Relaxed structures: amorphous Ca70Mg30

A learned potential made each cell by melting and quenching, and DFT then relaxed it at 0 K.

A cell of the glass, with its volume free (Ca70Mg30), relaxed in r2SCAN:
100
Lattice="15.465 0 0 0 15.465 0 0 0 15.465" pbc="T T T"
Ca 1.731 2.481 0.283
Ca 10.89 13.267 0.537
Ca 10.025 3.115 0.616
Mg 11.836 6.67 0.821
Mg 13.801 9.018 0.908
Mg 8.172 11.377 1.026
Ca 2.41 11.651 1.015
Ca 5.869 2.541 1.06
Ca 0.551 6.389 1.165
Mg 6.464 5.789 1.782
Ca 3.68 15.236 1.969
Ca 7.788 15.154 2.433
Mg 9.28 6.431 2.602
Ca 3.816 8.353 2.595
Mg 7.183 8.848 2.639
Ca 10.629 9.458 2.658
Ca 0.125 14.7 2.728
Mg 0.604 9.314 2.909
Ca 14.61 3.135 2.972
Mg 11.617 4.601 3.078
Ca 11.587 0.711 3.239
Ca 3.338 4.543 3.164
Ca 5.602 11.923 3.212
Ca 13.667 11.646 3.359
Ca 8.456 3.463 3.946
Ca 13.569 7.203 4.02
Mg 2.007 1.699 4.165
Mg 2.063 11.52 4.315
Ca 9.629 12.694 4.29
Ca 5.408 1.433 4.966
Mg 3.376 14.084 4.987
Ca 6.211 6.543 5.079
Ca 1.756 7.267 5.623
Mg 14.718 1.101 5.744
Mg 0.408 4.115 5.905
Ca 8.045 9.793 5.869
Mg 0.506 13.728 5.856
Ca 12.094 3.221 6.026
Ca 10.155 6.589 6.024
Ca 12.617 14.018 6.113
Ca 4.364 9.862 6.185
Ca 9.015 0.634 6.507
Ca 11.867 10.135 6.45
Ca 6.26 13.549 6.658
Ca 3.71 4.067 6.835
Ca 0.021 10.561 6.807
Ca 2.307 0.817 7.289
Ca 7.467 3.985 7.602
Ca 13.77 6.716 7.842
Mg 4.633 7.059 8.204
Ca 3.024 12.685 8.232
Mg 7.56 7.298 8.391
Ca 9.488 12.637 8.37
Mg 5.291 1.306 8.644
Ca 14.596 2.952 8.799
Mg 9.806 9.181 8.817
Ca 15.153 14.743 8.993
Mg 12.765 12.509 9.104
Ca 11.654 0.461 9.16
Ca 1.562 5.627 9.154
Ca 10.881 4.386 9.367
Ca 6.437 10.412 9.416
Mg 13.619 9.781 9.451
Ca 2.331 9.119 9.588
Mg 2.323 2.466 10.128
Ca 5.031 4.368 10.427
Ca 8.186 1.924 10.621
Ca 6.228 14.218 10.686
Mg 2.715 14.928 10.728
Mg 8.208 5.744 10.844
Ca 11.73 7.658 10.94
Mg 15.119 7.687 11.05
Mg 10.931 11.012 11.11
Ca 0.39 11.95 11.108
Mg 13.693 4.88 11.434
Mg 9.655 14.244 11.354
Mg 8.646 8.593 11.733
Ca 5.27 7.734 11.802
Ca 15.304 1.543 12.144
Ca 3.88 11.673 12.154
Ca 12.76 13.688 12.315
Ca 11.515 1.99 12.493
Mg 13.694 10.032 12.514
Ca 1.409 5.028 12.666
Ca 4.398 1.537 12.959
Ca 8.089 11.662 12.969
Ca 10.658 5.488 13.279
Ca 7.203 4.216 13.608
Mg 13.766 7.241 13.808
Ca 1.457 8.975 13.811
Ca 1.68 14.372 14.016
Ca 8.444 0.327 14.082
Ca 11.075 9.701 14.389
Ca 13.681 4.082 14.876
Ca 5.575 13.637 14.893
Ca 4.112 5.886 14.993
Ca 8.19 7.61 15.026
Ca 5.399 9.776 15.081
Ca 14.452 12.006 15.145
Ca 13.532 0.44 15.389

A cell of the glass, with its volume free (Ca70Mg30), relaxed in r2SCAN:
100
Lattice="15.4575 0 0 0 15.4575 0 0 0 15.4575" pbc="T T T"
Ca 8.307 10.288 0.123
Ca 14.096 5.864 0.276
Ca 5.058 12.591 0.334
Mg 8.28 13.69 0.525
Ca 11.396 15.011 0.701
Ca 8.395 1.658 0.923
Mg 5.003 2.666 1.162
Ca 1.643 3.876 1.503
Ca 13.613 2.431 1.791
Ca 10.614 4.767 1.898
Mg 4.793 5.656 1.852
Ca 4.493 9.106 2.387
Ca 7.92 7.503 2.526
Ca 11.791 8.07 2.572
Ca 10.828 11.855 2.692
Ca 5.684 15.325 2.725
Ca 0.214 8.909 2.785
Ca 1.446 0.218 2.902
Ca 14.547 12.492 2.922
Mg 7.2 4.017 3.028
Ca 7.134 11.926 3.419
Mg 10.005 2.189 3.688
Mg 14.636 5.641 3.739
Mg 2.285 6.376 3.714
Ca 2.851 12.095 3.671
Mg 9.211 14.774 3.668
Ca 12.776 0.013 4.189
Ca 3.791 3.044 4.497
Mg 12.287 3.826 4.662
Mg 13.038 10.033 4.725
Ca 5.454 6.401 5.25
Ca 15.222 2.609 5.441
Ca 9.344 5.347 5.5
Mg 2.661 8.901 5.471
Mg 12.391 6.96 5.644
Ca 7.217 1.825 5.667
Ca 9.731 9.417 5.662
Mg 0.194 10.959 5.831
Mg 15.188 7.902 5.983
Ca 0.612 14.262 6.139
Ca 4.504 14.468 6.14
Ca 5.893 10.178 6.42
Ca 11.996 12.848 6.55
Ca 8.181 13.572 6.701
Ca 10.753 1.265 6.753
Ca 1.612 5.416 7.039
Mg 2.881 11.563 7.165
Ca 12.662 4.467 7.893
Ca 2.33 1.677 7.993
Ca 13.146 9.789 8.045
Ca 5.19 4.064 8.388
Mg 10.952 7.337 8.41
Ca 7.67 7.327 8.468
Ca 3.886 7.84 8.519
Mg 0.996 9.4 8.452
Ca 13.652 0.235 8.551
Ca 8.844 3.57 8.649
Mg 0.037 12.364 8.723
Mg 5.55 12.512 8.949
Mg 2.794 13.999 9.035
Ca 9.365 10.923 9.279
Ca 6.059 0.324 9.431
Ca 14.764 6.894 9.858
Ca 9.823 14.968 9.992
Mg 5.975 9.808 10.115
Mg 3.012 10.973 10.134
Mg 12.564 12.619 10.136
Ca 15.192 3.144 10.315
Mg 2.577 5.008 10.366
Mg 11.615 2.609 10.539
Ca 10.09 5.694 11.238
Ca 0.477 14.798 11.269
Ca 3.347 1.86 11.516
Ca 5.763 6.295 11.544
Ca 12.025 9.035 11.483
Ca 2.261 8.097 11.727
Ca 15.28 11.039 11.78
Ca 7.695 2.742 11.957
Ca 7.301 12.743 12.174
Ca 8.283 8.838 12.296
Ca 3.628 13.427 12.268
Mg 13.221 5.222 12.383
Ca 12.561 15.419 12.355
Mg 0.829 5.308 12.959
Ca 4.796 10.054 13.197
Mg 14.727 8.006 13.307
Ca 10.804 12.234 13.29
Mg 9.313 15.426 13.414
Ca 15.108 2.366 13.866
Ca 6.048 0.397 14.047
Ca 11.126 3.067 14.02
Ca 3.949 4.386 14.006
Ca 10.852 7.294 14.542
Ca 7.633 4.991 14.978
Mg 5.836 7.66 15.043
Ca 2.693 0.42 15.055
Ca 14.815 14.111 15.062
Ca 1.661 11.142 15.253
Ca 2.261 7.364 15.436
Ca 13.291 10.315 15.369

A cell of the glass, with its volume free (Ca70Mg30), relaxed in r2SCAN:
100
Lattice="15.4516 0 0 0 15.4516 0 0 0 15.4516" pbc="T T T"
Mg 5.478 0.641 0.56
Ca 13.159 10.964 0.933
Ca 9.021 3.925 1.177
Ca 6.092 6.263 1.301
Ca 14.575 14.646 1.28
Ca 1.504 10.671 1.369
Ca 3.212 3.638 1.559
Ca 8.869 0.072 1.801
Mg 15.096 2.5 1.861
Ca 15.158 7.366 1.956
Ca 5.854 10.343 2.316
Ca 9.452 7.591 2.51
Ca 9.3 11.792 2.815
Ca 12.49 5.005 2.93
Mg 6.055 13.826 2.925
Ca 2.737 15.287 2.934
Mg 11.871 13.734 3.077
Ca 3.235 7.784 3.464
Ca 11.617 1.58 3.636
Ca 6.142 2.084 3.635
Ca 12.345 9.362 3.84
Ca 0.769 4.569 4.3
Mg 0.478 9.462 4.519
Ca 14.724 12.549 4.562
Ca 3.231 11.858 4.721
Ca 15.029 0.985 4.881
Ca 6.925 7.721 4.925
Ca 9.084 4.157 4.951
Mg 14.062 6.919 5.291
Ca 8.842 14.896 5.407
Mg 2.78 1.999 5.499
Mg 9.445 9.762 5.494
Ca 4.463 4.86 5.665
Ca 6.955 11.709 5.766
Mg 11.29 12.071 5.751
Mg 12.32 14.843 5.998
Ca 5.1 15.028 6.206
Ca 10.785 7.077 6.447
Ca 12.867 3.766 6.522
Mg 13.762 9.726 6.806
Ca 1.428 7.303 6.943
Mg 7.282 2.428 7.098
Ca 4.445 9.145 7.069
Mg 1.085 10.927 7.341
Ca 1.513 14.472 7.339
Mg 10.392 1.536 7.444
Mg 13.697 12.703 7.88
Ca 0.869 3.766 8.01
Ca 7.149 5.816 7.995
Mg 7.975 9.021 8.224
Mg 4.85 12.302 8.188
Mg 10.408 13.9 8.322
Ca 4.33 2.362 8.611
Ca 13.758 6.841 8.674
Ca 11.072 10.307 8.684
Ca 13.586 0.69 8.762
Mg 7.964 12.034 9.002
Ca 10.276 4.479 9.169
Ca 7.326 15.335 9.292
Ca 3.951 5.941 9.595
Mg 2.2 8.934 9.663
Mg 3.85 14.719 9.691
Mg 2.481 11.916 9.906
Ca 14.656 10.269 10.31
Mg 0.019 13.682 10.345
Ca 5.519 9.085 10.519
Ca 10.599 1.113 10.926
Ca 1.445 1.472 10.852
Ca 6.947 3.528 11.017
Mg 8.175 6.896 11.008
Ca 12.165 13.108 11.013
Ca 13.477 3.829 11.151
Ca 0.855 6.403 11.337
Ca 11.563 7.532 11.559
Ca 5.575 12.549 11.647
Ca 8.884 10.255 11.725
Mg 8.887 13.65 11.758
Mg 2.361 13.925 12.299
Ca 5.021 0.611 12.607
Ca 14.073 0.408 12.815
Ca 2.61 10.259 12.801
Ca 3.336 3.946 12.851
Mg 5.709 6.317 12.903
Ca 9.939 4.345 12.974
Mg 12.234 10.526 12.995
Ca 15.145 12.458 13.617
Ca 8.423 0.998 13.789
Ca 14.803 8.585 13.845
Mg 8.467 6.98 14.258
Ca 6.018 9.447 14.278
Mg 6.217 3.532 14.593
Ca 15.236 4.496 14.625
Ca 11.215 13.712 14.675
Ca 1.817 0.949 14.764
Ca 2.837 7.116 14.956
Ca 7.407 12.996 14.963
Ca 11.879 6.763 15.201
Ca 9.803 9.926 15.187
Ca 12.118 2.193 15.352
Ca 3.807 13.12 15.354

A cell of the glass, with its volume free (Ca70Mg30), relaxed in r2SCAN:
100
Lattice="15.4233 0 0 0 15.4233 0 0 0 15.4233" pbc="T T T"
Ca 5.517 13.191 0.003
Mg 12.791 7.423 0.229
Ca 9.816 5.071 0.289
Ca 3.823 1.071 0.352
Mg 14.741 10.101 0.526
Mg 11.8 10.85 0.564
Mg 1.76 13.858 0.778
Mg 0.159 5.741 0.868
Ca 13.874 13.614 0.922
Mg 10.604 14.201 1.091
Mg 3.376 4.562 1.447
Ca 6.67 6.807 1.383
Ca 0.205 2.265 1.584
Ca 2.537 7.857 1.761
Ca 8.793 11.292 2.198
Ca 12.775 4.379 2.316
Ca 9.827 1.936 2.426
Ca 6.28 3.147 2.59
Ca 6.963 14.905 2.777
Ca 4.988 10.485 2.935
Ca 10.886 8.159 3.04
Mg 12.802 0.644 3.08
Ca 1.259 11.234 3.145
Mg 3.793 13.875 3.129
Ca 14.484 8.088 3.3
Ca 12.923 11.568 3.767
Ca 0.452 14.648 3.89
Ca 3.055 2.095 4.152
Ca 1.089 5.293 4.257
Ca 8.84 5.086 4.392
Ca 10.312 14.102 4.361
Ca 4.693 6.391 4.505
Ca 7.758 8.699 4.743
Ca 14.557 2.513 5.397
Ca 7.062 12.388 5.406
Mg 11.186 2.336 5.534
Ca 12.407 5.574 5.631
Mg 4.962 15.353 5.748
Mg 10.285 10.849 5.832
Ca 8.118 1.016 6.096
Ca 1.703 8.647 6.226
Ca 3.452 12.33 6.179
Mg 5.145 9.323 6.58
Ca 12.97 14.783 6.553
Ca 5.689 3.633 6.701
Ca 15.314 12.037 6.805
Ca 13.088 8.963 6.899
Mg 9.933 7.361 6.986
Ca 1.512 0.134 7.248
Mg 6.991 6.724 7.297
Mg 9.196 4.068 7.438
Mg 9.521 13.627 7.584
Ca 2.026 3.853 7.745
Mg 15.039 6.147 7.696
Mg 4.058 6.631 7.775
Ca 8.066 10.208 8.377
Ca 6.159 13.892 8.583
Mg 4.345 1.223 8.669
Mg 14.364 2.176 8.705
Ca 10.975 1.165 8.912
Mg 3.41 10.242 8.881
Ca 11.993 4.825 9.145
Ca 11.721 11.754 9.299
Mg 11.029 8.344 9.599
Ca 7.485 2.129 9.705
Ca 0.006 10.447 9.95
Ca 2.63 13.282 10.032
Ca 1.935 7.323 10.109
Ca 14.369 14.361 10.114
Ca 8.497 5.937 10.163
Mg 13.839 7.627 10.215
Ca 5.582 8.217 10.528
Ca 4.522 4.391 10.591
Ca 1.783 1.459 10.854
Ca 15.178 4.682 11.023
Ca 8.958 14.125 11.003
Ca 8.924 9.475 11.846
Ca 5.726 11.909 11.783
Ca 13.108 2.02 11.936
Mg 2.858 10.095 11.934
Ca 5.309 0.412 12.083
Ca 9.739 3.083 12.458
Ca 11.559 6.439 12.592
Ca 12.465 10.064 12.727
Ca 0.032 12.184 13.208
Ca 12.003 14.092 13.16
Mg 2.921 13.842 13.313
Mg 7.76 6.653 13.402
Ca 0.148 7.867 13.449
Ca 3.967 6.979 13.744
Ca 0.164 0.403 13.906
Ca 1.904 3.901 13.866
Ca 6.177 3.785 14.148
Ca 9.087 12.156 14.197
Mg 13.687 4.276 14.372
Ca 6.351 9.59 14.633
Ca 8.3 0.497 14.65
Mg 9.787 8.605 15.096
Ca 2.737 10.796 15.099
Mg 12.232 1.495 15.366

A cell of the glass, with its volume free (Ca70Mg30), relaxed in r2SCAN:
100
Lattice="15.4014 0 0 0 15.4014 0 0 0 15.4014" pbc="T T T"
Mg 6.652 5.329 0.175
Ca 12.597 8.459 0.176
Ca 15.141 15.106 0.397
Ca 7.474 8.841 0.663
Mg 2.441 1.778 0.782
Mg 12.145 3.943 0.834
Mg 1.035 9.49 0.93
Mg 9.773 6.202 1.056
Ca 3.947 7.918 1.184
Mg 12.211 0.946 1.288
Ca 0.049 6.122 1.395
Ca 4.716 11.586 1.598
Ca 12.456 12.62 1.755
Ca 8.938 2.898 2.013
Ca 8.622 12.253 2.221
Ca 0.846 12.411 2.543
Ca 15.109 2.478 2.776
Ca 5.04 3.066 2.761
Mg 12.387 6.235 2.795
Mg 2.947 15.121 2.839
Ca 6.453 15.108 2.788
Ca 10.199 8.976 3.228
Mg 10.218 15.122 3.381
Ca 6.642 6.309 3.492
Ca 14.191 9.121 3.498
Mg 13.495 15.017 3.945
Mg 11.884 2.518 4.091
Ca 2.616 5.829 4.109
Ca 2.566 9.719 4.259
Ca 6.527 9.846 4.41
Ca 9.943 5.251 4.556
Ca 4.321 12.95 5.114
Ca 2.472 2.218 5.2
Ca 14.391 5.193 5.274
Ca 11.674 12.094 5.346
Ca 8.26 2.014 5.502
Ca 1.025 14.362 5.613
Mg 14.926 11.422 5.774
Ca 7.975 13.286 5.863
Mg 5.219 0.596 6.284
Ca 12.004 7.768 6.315
Ca 5.461 4.078 6.474
Ca 11.196 0.182 6.574
Ca 14.435 1.829 6.731
Ca 4.479 7.761 6.88
Ca 0.488 8.277 6.912
Ca 9.068 9.993 7.218
Ca 8.07 6.37 7.411
Mg 5.544 10.892 7.504
Ca 11.544 3.974 7.659
Ca 1.903 4.759 7.92
Ca 2.102 11.472 7.977
Mg 4.668 13.839 8.528
Ca 14.128 13.773 8.556
Ca 12.992 10.316 8.655
Mg 10.503 12.973 8.689
Ca 7.893 15.367 8.727
Mg 8.465 3.222 8.763
Ca 1.954 0.747 8.885
Mg 7.388 12.18 9.522
Ca 5.183 2.253 9.628
Mg 5.105 5.665 9.629
Ca 14.44 6.879 9.894
Ca 10.741 6.992 9.852
Ca 6.76 8.655 9.963
Ca 2.775 8.357 10.164
Ca 11.384 0.692 10.265
Ca 14.274 3.182 10.427
Mg 4.578 11.237 10.421
Ca 9.933 10.405 10.804
Mg 0.074 10.349 10.913
Mg 10.67 3.827 11.002
Mg 7.877 5.3 10.95
Ca 2.002 13.182 11.248
Ca 2.299 4.864 11.494
Mg 12.593 12.421 11.452
Mg 8.067 1.75 11.671
Ca 5.574 14.436 11.783
Ca 9.244 13.821 12.021
Mg 12.756 9.123 12.137
Ca 14.633 15.299 12.111
Mg 5.629 3.917 12.532
Ca 2.721 1.508 12.663
Ca 5.272 7.201 12.972
Ca 6.751 10.909 13.012
Ca 12.549 5.602 13.156
Ca 9.267 7.566 13.204
Ca 0.528 7.657 13.401
Mg 11.987 1.928 13.527
Ca 3.086 10.406 13.541
Ca 9.157 3.887 13.94
Ca 14.726 11.59 14.071
Mg 12.224 14.174 14.058
Ca 15.13 3.211 14.312
Ca 10.409 11.175 14.392
Ca 5.94 1.58 14.812
Ca 3.193 14.047 14.89
Mg 6.68 13.527 14.984
Ca 3.3 4.69 15.106
Ca 9.373 15.386 15.282

A cell of the glass, with its volume free (Ca70Mg30), relaxed in r2SCAN:
100
Lattice="15.4718 0 0 0 15.4718 0 0 0 15.4718" pbc="T T T"
Ca 10.591 13.368 0.062
Ca 9.505 3.39 0.597
Ca 4.081 5.794 0.624
Ca 13.563 9.029 0.565
Ca 3.244 0.08 0.873
Ca 15.089 0.559 0.934
Mg 11.774 0.796 1.281
Ca 7.359 12.383 1.388
Ca 3.547 11.897 1.473
Mg 13.119 3.706 1.728
Ca 13.913 12.621 1.721
Ca 5.444 2.622 2.022
Ca 10.856 6.907 2.223
Mg 10.976 10.675 2.211
Ca 1.231 3.38 2.519
Mg 1.493 6.945 2.579
Mg 0.596 10.1 2.66
Ca 8.04 9.078 2.794
Ca 8.748 0.48 2.931
Mg 14.06 6.427 2.892
Ca 4.406 8.394 3.217
Ca 7.263 5.429 3.251
Mg 13.113 9.18 3.864
Ca 11.378 13.505 4.041
Ca 1.234 14.496 4.034
Ca 5.258 14.487 4.031
Mg 5.796 11.235 4.073
Ca 13.477 1.034 4.294
Ca 10.702 3.75 4.326
Mg 3.395 1.708 4.607
Mg 14.456 4.241 4.851
Ca 3.337 5.144 5
Ca 2.706 11.204 4.993
Ca 14.371 11.752 5.406
Mg 9.188 6.904 5.466
Ca 0.415 8.101 5.539
Ca 8.166 12.813 5.619
Ca 6.628 2.373 5.752
Ca 10.522 10.01 5.772
Mg 0.8 1.999 6.136
Ca 12.479 6.628 6.187
Mg 6.904 9.335 6.199
Ca 10.086 0.664 6.4
Mg 3.603 8.304 6.666
Ca 6.336 6.072 7.028
Mg 5.237 11.975 7.116
Ca 3.275 14.957 7.393
Mg 3.562 2.948 7.667
Ca 14.648 14.587 7.693
Ca 13.117 2.679 7.816
Ca 0.577 4.944 7.752
Ca 9.673 4.351 8.094
Ca 13.509 9.724 8.29
Ca 1.766 11.453 8.294
Ca 11.165 12.967 8.336
Ca 6.948 14.849 8.52
Ca 9.113 8.143 8.718
Mg 3.673 5.901 8.89
Mg 7.943 11.394 8.861
Ca 1.188 8.049 9.42
Ca 5.128 9.28 9.356
Ca 6.373 2.997 9.531
Ca 0.983 1.613 9.648
Ca 10.123 0.805 9.969
Ca 12.433 6.476 10.05
Mg 5.104 12.629 10.153
Mg 2.272 13.814 10.519
Mg 4.196 0.685 10.852
Mg 3.292 3.707 10.905
Mg 13.395 0.374 10.992
Mg 12.26 3.27 11.003
Ca 14.576 12.492 10.956
Ca 6.468 6.374 11.143
Ca 11.056 10.284 11.116
Ca 15.411 4.763 11.518
Mg 7.644 9.63 11.605
Mg 7.181 0.616 11.806
Ca 2.699 10.625 11.924
Mg 11.48 13.552 11.867
Ca 9.224 3.993 12.021
Mg 9.617 7.343 12.041
Ca 8.176 12.878 12.233
Ca 3.07 6.7 12.474
Ca 14.575 8.756 12.451
Ca 0.949 0.081 12.865
Ca 4.479 13.627 13.334
Ca 10.407 0.834 13.471
Ca 5.799 3.262 13.478
Ca 13.586 2.531 13.939
Mg 12.844 11.512 13.859
Ca 11.905 5.936 14.011
Mg 13.412 14.53 13.985
Ca 2.25 3.069 14.179
Ca 5.656 9.669 14.406
Ca 0.725 12.353 14.546
Ca 9.81 9.694 14.63
Ca 7.761 6.506 14.906
Ca 7.11 0.145 15.137
Ca 15.424 5.741 15.256
Ca 1.943 8.902 15.32
